Relaxed structures from a DFT study of the aqueous equilibrium C3H7NO2 ⇌ C3H6NO2⁻ + H⁺; ligand, in any protonation state: L-alaninate

They can include metastable forms and fragments. Learned potentials proposed many of the starting structures.

A dissolved species (3 C, 7 H, 1 N and 2 O atoms, singlet), relaxed in B3LYP-D4 in a continuum of water:
13
pbc="F F F"
N 0.817 -0.67 0.863
C -0.219 -0.312 -0.159
C -1.06 0.854 0.347
C 0.471 -0.015 -1.511
O 1.728 0.021 -1.525
O -0.3 0.171 -2.485
H 1.383 -1.474 0.561
H 1.469 0.111 1.022
H -0.844 -1.209 -0.284
H -0.442 1.756 0.478
H -1.853 1.074 -0.381
H -1.533 0.602 1.309
H 0.382 -0.91 1.764

A dissolved species with 12 outer waters (3 C, 31 H, 1 N and 14 O atoms, singlet), relaxed in B3LYP-D4 in a continuum of water:
49
pbc="F F F"
N -0.582 0.967 1.778
C -1.507 0.827 0.622
C -2.678 1.797 0.764
C -0.774 1.005 -0.714
O 0.423 1.417 -0.706
O -1.428 0.719 -1.746
H 0.242 0.324 1.713
H -0.231 1.927 1.874
H -1.873 -0.209 0.649
H -2.326 2.84 0.731
H -3.392 1.64 -0.055
H -3.198 1.626 1.718
H -1.087 0.696 2.651
O 2.203 2.842 0.826
H 1.795 3.693 1.045
H 1.515 2.349 0.321
O 2.06 0.124 -4.431
H 1.974 0.961 -3.908
H 2.798 -0.352 -4.019
O -0.565 -2.422 2.591
H 0.252 -1.916 2.385
H -0.956 -2.629 1.71
O -1.619 -2.994 0.061
H -0.859 -2.962 -0.575
H -1.925 -3.914 0.043
O 2.237 -0.796 -0.776
H 1.684 0.002 -0.889
H 1.672 -1.529 -1.113
O -0.328 -1.013 -3.598
H -0.694 -0.319 -3.003
H 0.519 -0.634 -3.935
O 3.074 1.283 2.905
H 2.709 1.619 3.738
H 2.751 1.911 2.211
O 1.623 -0.836 1.897
H 2.199 -0.161 2.332
H 1.928 -0.881 0.957
O -1.981 -0.429 3.802
H -1.705 -0.38 4.73
H -1.516 -1.225 3.434
O -3.348 -1.318 -1.466
H -2.821 -1.934 -0.915
H -2.746 -0.552 -1.588
O 0.453 -2.727 -1.697
H 0.805 -3.541 -2.086
H 0.142 -2.167 -2.466
O 1.579 2.381 -2.978
H 2.36 2.858 -2.658
H 1.14 2.03 -2.162

A dissolved species with 12 outer waters (3 C, 31 H, 1 N and 14 O atoms, singlet), relaxed in B3LYP-D4 in a continuum of water:
49
pbc="F F F"
N -1.985 0.559 1.175
C -2.391 0.961 -0.202
C -2.019 2.422 -0.453
C -1.754 0.048 -1.264
O -0.653 -0.516 -0.977
O -2.339 -0.037 -2.365
H -2.306 -0.411 1.408
H -0.951 0.615 1.338
H -3.481 0.837 -0.257
H -0.929 2.563 -0.403
H -2.37 2.73 -1.448
H -2.496 3.069 0.299
H -2.424 1.187 1.859
O -0.375 -2.685 0.737
H -0.465 -1.91 0.136
H 0.301 -2.396 1.402
O 1.617 -1.791 2.413
H 1.413 -0.832 2.328
H 2.342 -1.965 1.773
O -2.824 -2.085 1.751
H -1.947 -2.451 1.472
H -2.882 -2.257 2.703
O -4.739 1.173 -2.913
H -5.421 0.535 -2.659
H -3.884 0.732 -2.681
O 0.982 3.458 2.656
H 1.167 3.679 1.709
H 0.122 3.861 2.846
O 1.562 1.143 -0.705
H 2.323 0.605 -1.03
H 0.764 0.611 -0.913
O 3.478 -0.586 -1.602
H 3.621 -1.257 -0.889
H 4.354 -0.365 -1.954
O 0.775 0.793 1.899
H 1.182 0.925 1.01
H 0.834 1.681 2.322
O 1.128 -1.739 -2.745
H 1.958 -1.285 -2.493
H 0.433 -1.295 -2.205
O 1.621 3.798 -0.002
H 0.975 4.291 -0.53
H 1.575 2.871 -0.338
O 3.431 -2.486 0.359
H 2.799 -3.092 -0.117
H 4.21 -3.023 0.567
O 1.501 -3.864 -0.972
H 0.782 -3.618 -0.345
H 1.385 -3.206 -1.699

A dissolved species with 12 outer waters (3 C, 31 H, 1 N and 14 O atoms, singlet), relaxed in B3LYP-D4 in a continuum of water:
49
pbc="F F F"
N -1.325 0.008 1.268
C -1.925 0.771 0.138
C -2.497 2.098 0.632
C -0.885 0.992 -0.976
O 0.308 1.248 -0.632
O -1.303 0.922 -2.157
H -0.938 -0.897 0.924
H -0.566 0.542 1.731
H -2.726 0.142 -0.271
H -1.704 2.734 1.054
H -2.972 2.632 -0.202
H -3.257 1.916 1.407
H -2.048 -0.238 1.98
O -2.001 -3.464 2.09
H -1.461 -3.962 2.722
H -1.367 -3.146 1.403
O 1.958 -1.014 -0.103
H 2.399 -0.794 0.753
H 1.429 -0.218 -0.319
O -0.384 -2.453 0.106
H -0.738 -2.335 -0.813
H 0.531 -2.088 0.075
O 0.376 4.207 2.909
H -0.386 4.213 3.508
H 1.085 4.638 3.412
O 0.931 -1.887 -4.031
H 1.722 -1.978 -3.449
H 0.837 -0.913 -4.167
O 0.981 1.664 1.998
H 0.839 1.692 1.025
H 0.792 2.57 2.335
O 2.99 -0.142 2.302
H 2.302 0.568 2.324
H 2.775 -0.726 3.045
O 0.546 0.856 -4.206
H 1.335 1.197 -3.732
H -0.155 0.914 -3.511
O 2.419 1.773 -2.313
H 1.657 1.607 -1.705
H 3.06 1.08 -2.094
O -1.314 -2.004 -2.44
H -0.508 -2.045 -3.014
H -1.52 -1.051 -2.409
O 3.112 -2.103 -2.311
H 2.777 -1.672 -1.486
H 3.851 -1.55 -2.605
O -3.203 -1.18 3.033
H -2.799 -2.051 2.794
H -3.027 -1.069 3.979

A dissolved species (3 C, 6 H, 1 N and 2 O atoms, charge -1, singlet), relaxed in B3LYP-D4 in a continuum of water:
12
pbc="F F F"
N 1.278 0.752 0.437
C 0.004 0.032 0.435
C -1.013 0.769 -0.444
C 0.084 -1.449 -0.018
O -0.83 -2.219 0.397
O 1.022 -1.794 -0.788
H 1.673 0.751 -0.506
H 1.956 0.263 1.023
H -0.375 0.019 1.471
H -1.147 1.803 -0.088
H -1.99 0.265 -0.429
H -0.661 0.808 -1.489

A dissolved species (3 C, 6 H, 1 N and 2 O atoms, charge -1, singlet), relaxed in B3LYP-D4 in a continuum of water:
12
pbc="F F F"
N 1.413 0.615 0.275
C 0.118 -0.048 0.458
C -1.037 0.625 -0.305
C 0.193 -1.531 0.037
O 0.968 -1.841 -0.909
O -0.569 -2.339 0.642
H 1.312 1.614 0.463
H 1.702 0.534 -0.703
H -0.122 -0.03 1.533
H -1.135 1.677 0.01
H -1.996 0.118 -0.112
H -0.845 0.607 -1.391

A dissolved species (3 C, 6 H, 1 N and 2 O atoms, charge -1, singlet), relaxed in B3LYP-D4 in a continuum of water:
12
pbc="F F F"
N -0.797 -0.664 -1.081
C -0.126 -0.251 0.154
C 1.322 0.146 -0.151
C -0.883 0.89 0.872
O -1.96 1.32 0.375
O -0.371 1.309 1.95
H -1.78 -0.869 -0.898
H -0.376 -1.531 -1.421
H -0.098 -1.072 0.9
H 1.844 -0.686 -0.652
H 1.353 1.023 -0.818
H 1.871 0.385 0.771

A dissolved species with 12 outer waters (3 C, 30 H, 1 N and 14 O atoms, charge -1, singlet), relaxed in B3LYP-D4 in a continuum of water:
48
pbc="F F F"
N 0.006 2.001 -1.6
C -1.147 1.105 -1.457
C -2.151 1.21 -2.617
C -0.718 -0.358 -1.299
O 0.39 -0.747 -1.774
O -1.541 -1.129 -0.732
H -0.333 2.962 -1.688
H 0.506 1.802 -2.469
H -1.662 1.379 -0.523
H -2.504 2.249 -2.71
H -3.025 0.563 -2.446
H -1.675 0.917 -3.567
O 1.22 -2.031 2.195
H 1.789 -1.894 1.397
H 0.882 -1.13 2.4
O 2.531 0.362 -3.075
H 2.918 -0.366 -3.585
H 1.725 -0.024 -2.652
O 1.981 4.619 1.329
H 1.879 3.673 1.049
H 2.903 4.836 1.127
O -3.049 -2.978 2.375
H -2.757 -2.859 3.292
H -2.218 -3.148 1.862
O -3.482 -0.535 1.061
H -3.419 -1.367 1.583
H -2.818 -0.667 0.338
O 3.824 0.787 -0.606
H 3.097 1.263 -0.134
H 3.489 0.708 -1.527
O 2.566 -1.669 -0.163
H 3.121 -0.857 -0.216
H 1.784 -1.441 -0.706
O -2.187 1.36 2.483
H -2.705 0.663 1.994
H -2.612 1.431 3.351
O 0.409 0.607 2.63
H -0.552 0.864 2.613
H 0.747 0.942 3.475
O -0.823 -3.255 0.795
H -1.071 -2.507 0.195
H -0.09 -2.876 1.34
O 1.661 2.016 0.561
H 1.035 1.986 -0.235
H 1.222 1.5 1.275
O 0.394 -3.586 -1.939
H 0.071 -3.781 -1.041
H 0.387 -2.603 -1.96

A dissolved species with 12 outer waters (3 C, 30 H, 1 N and 14 O atoms, charge -1, singlet), relaxed in B3LYP-D4 in a continuum of water:
48
pbc="F F F"
N 0.163 2.511 -0.178
C -1.148 1.931 0.143
C -2.077 1.787 -1.073
C -0.988 0.563 0.812
O 0.002 -0.158 0.485
O -1.878 0.194 1.628
H 0.026 3.426 -0.613
H 0.641 1.936 -0.877
H -1.631 2.592 0.879
H -2.236 2.773 -1.536
H -3.056 1.382 -0.776
H -1.633 1.116 -1.824
O 1.527 2.641 2.148
H 1.923 3.517 2.267
H 1.056 2.662 1.244
O 2.635 -2.308 -1.977
H 2.33 -3.006 -1.349
H 3.199 -1.701 -1.442
O -2.811 -2.295 0.551
H -2.556 -2.173 -0.393
H -2.582 -1.443 0.977
O -4.109 1.657 2.214
H -4.838 1.033 2.085
H -3.297 1.145 1.974
O 4.143 -0.49 -0.501
H 4.274 0.311 -1.03
H 3.579 -0.203 0.264
O -0.093 -2.78 1.281
H -1.044 -2.918 1.09
H 0.017 -1.824 1.049
O 1.645 -4.214 -0.229
H 1.141 -4.882 -0.718
H 0.968 -3.722 0.307
O 1.322 1.563 -3.378
H 1.011 0.732 -2.941
H 2.284 1.469 -3.423
O -0.503 1.759 3.878
H -1.069 1.228 3.293
H 0.212 2.093 3.289
O -2.024 -1.998 -2.122
H -1.931 -2.872 -2.53
H -1.124 -1.591 -2.181
O 0.423 -0.728 -2.138
H 0.327 -0.445 -1.197
H 1.207 -1.337 -2.131
O 2.52 0.107 1.605
H 2.418 1.047 1.873
H 1.637 -0.087 1.221

A dissolved species with 12 outer waters (3 C, 30 H, 1 N and 14 O atoms, charge -1, singlet), relaxed in B3LYP-D4 in a continuum of water:
48
pbc="F F F"
N -0.927 2.453 -1.192
C -2.046 1.566 -0.853
C -3.266 1.732 -1.772
C -1.603 0.096 -0.861
O -0.645 -0.247 -1.605
O -2.268 -0.707 -0.144
H -1.252 3.422 -1.184
H -0.605 2.267 -2.145
H -2.35 1.799 0.179
H -3.615 2.777 -1.744
H -4.095 1.083 -1.453
H -3.003 1.481 -2.812
O 2.662 -1.482 0.339
H 3.492 -1.892 0.621
H 2.909 -0.632 -0.12
O -1.373 -3.252 0.239
H -0.554 -3.236 -0.3
H -1.736 -2.339 0.1
O -0.695 -3.585 2.876
H -1.1 -4.427 3.131
H -0.944 -3.467 1.925
O 1.371 0.8 4.285
H 2.283 0.611 4.553
H 1.399 1.714 3.907
O 1.486 0.558 -3.164
H 0.667 0.39 -2.645
H 1.741 -0.333 -3.496
O 2.141 -2.107 -3.776
H 1.651 -2.377 -2.957
H 1.639 -2.494 -4.509
O 0.586 -0.427 1.899
H 1.347 -0.884 1.481
H 0.911 -0.113 2.773
O 0.805 -2.537 -1.417
H 1.509 -2.268 -0.783
H 0.231 -1.73 -1.485
O 3.038 0.906 -0.885
H 2.567 0.794 -1.746
H 2.379 1.388 -0.326
O 1.026 2.009 0.652
H 0.775 1.139 1.047
H 0.312 2.212 -0.038
O 1.272 3.263 3.037
H 2.105 3.757 3.044
H 1.186 2.908 2.113
O -4.12 0.044 1.694
H -3.435 -0.202 1.021
H -3.857 -0.434 2.495
